Relaxed surfaces of WCuCsTe4 (I-4)

Miller indices refer to the conventional cell with roughly a = 9.1 Å, c = 5.9 Å. A slab's termination, or an adsorbate's site, needn't be the most stable one. Unless it was free, the lattice is the bulk crystal's, which may come from another functional.

A (100) slab (3 Cs, 3 Cu, 12 Te and 3 W atoms), relaxed in r2SCAN:
21
Lattice="5.8094 0 0 0 9.3063 0 0 0 29.4213" pbc="T T F"
Te 4.37 8.287 8.169
Te 1.411 1.848 8.996
Cu 2.902 9.302 10.027
W 5.802 9.291 10.004
Cs 4.382 4.656 10.227
Te 1.417 7.437 11.031
Te 4.396 0.983 11.892
Te 1.491 3.644 12.849
Te 4.327 6.528 13.724
Cs 1.449 0 14.711
Cu 0.002 4.653 14.711
W 2.909 4.653 14.711
Te 4.327 2.778 15.697
Te 1.491 5.662 16.572
Te 4.396 8.323 17.529
Te 1.417 1.869 18.39
Cs 4.382 4.65 19.194
Cu 2.902 0.004 19.394
W 5.802 0.015 19.417
Te 1.411 7.459 20.425
Te 4.37 1.019 21.252

A (110) slab (4 Cs, 4 Cu, 16 Te and 4 W atoms), relaxed in r2SCAN with the first 6 atoms held:
28
Lattice="7.1931 0 0 2.5012 10.6293 0 0 0 29.5411" pbc="T T F"
Te 6.057 1.049 13.506
Te 3.711 6.364 13.506
Cs 2.424 2.657 14.771
Cs 7.271 7.972 14.771
Te 6.01 4.203 16.035
Te 3.665 9.518 16.035
Cs 3.648 0.011 8.715
Te 7.207 1.532 9.459
Te 4.898 6.901 9.47
Te 3.57 3.238 10.85
Te 8.443 8.477 10.916
Cu 6.016 2.655 11.477
W 4.871 5.331 11.473
Cu 3.712 7.974 11.493
W 2.504 10.612 11.499
Te 7.278 4.826 12.105
Te 4.907 10.147 12.22
Te 4.787 0.525 17.324
Te 2.37 5.878 17.454
W 6.018 2.645 18.046
Cu 0.029 0.011 18.062
Cu 4.804 5.281 18.053
W 3.666 7.969 18.068
Te 1.254 2.215 18.654
Te 6.085 7.439 18.656
Te 4.843 3.656 20.062
Te 2.53 9.041 20.102
Cs 6.06 10.608 20.822

A (130) slab (4 Cs, 4 Cu, 16 Te and 4 W atoms), relaxed in r2SCAN with the first 9 atoms held:
28
Lattice="5.8094 0 0 2.9047 14.7145 0 0 0 28.2818" pbc="T T F"
W 2.905 5.886 12.669
Cu 5.809 5.886 12.669
Cs 4.357 1.471 14.141
Te 4.323 7.422 14.126
Te 4.391 13.228 14.076
Te 1.487 4.429 14.206
Te 7.228 10.235 14.156
Cu 2.905 11.772 15.612
W 5.809 11.772 15.612
Te 4.402 1.328 8.4
Te 4.368 13.113 8.355
W 2.936 14.578 9.855
Cu 5.832 14.564 9.898
Te 1.486 7.32 11.112
Te 4.316 4.358 11.233
Cs 4.374 10.352 11.24
Te 1.438 1.412 11.328
Te 7.342 13.086 11.41
Cs 7.236 7.304 16.798
Te 7.235 13.385 17
Te 1.403 1.628 17.053
Te 4.364 4.511 17.067
Te 4.395 10.323 17.199
Cu 2.893 3.052 18.607
W 5.8 3.085 18.603
Cs 4.354 13.562 19.51
Te 1.421 4.611 20.039
Te 4.4 1.582 20.136

A (310) slab (4 Cs, 4 Cu, 16 Te and 4 W atoms), relaxed in r2SCAN with the first 13 atoms held:
28
Lattice="5.8094 0 0 2.9047 14.7145 0 0 0 29.3827" pbc="T T F"
Te 4.391 0.355 12.364
Te 7.228 10.916 12.864
Cu 2.905 8.829 13.22
W 5.809 8.829 13.22
Te 1.418 6.742 13.575
Te 1.487 2.587 14.076
Cs 4.357 13.243 14.691
Te 4.391 9.184 15.307
Te 4.323 5.03 15.807
W 2.905 2.943 16.163
Cu 5.809 2.943 16.163
Te 4.323 0.856 16.518
Te 7.296 11.416 17.019
Te 7.298 14.658 8.185
Te 1.419 2.319 9.996
W 5.822 0.183 10.241
Cu 2.901 0.206 10.26
Te 4.342 12.812 10.453
Te 4.389 8.53 11.147
Cs 4.351 4.363 11.781
Cs 7.278 7.452 17.335
Te 1.491 3.329 18.284
Te 4.314 13.797 18.735
W 2.883 11.713 19.131
Cu 5.808 11.717 19.113
Te 4.308 9.632 19.464
Cs 4.339 1.171 20.189
Te 7.27 12.057 21.214
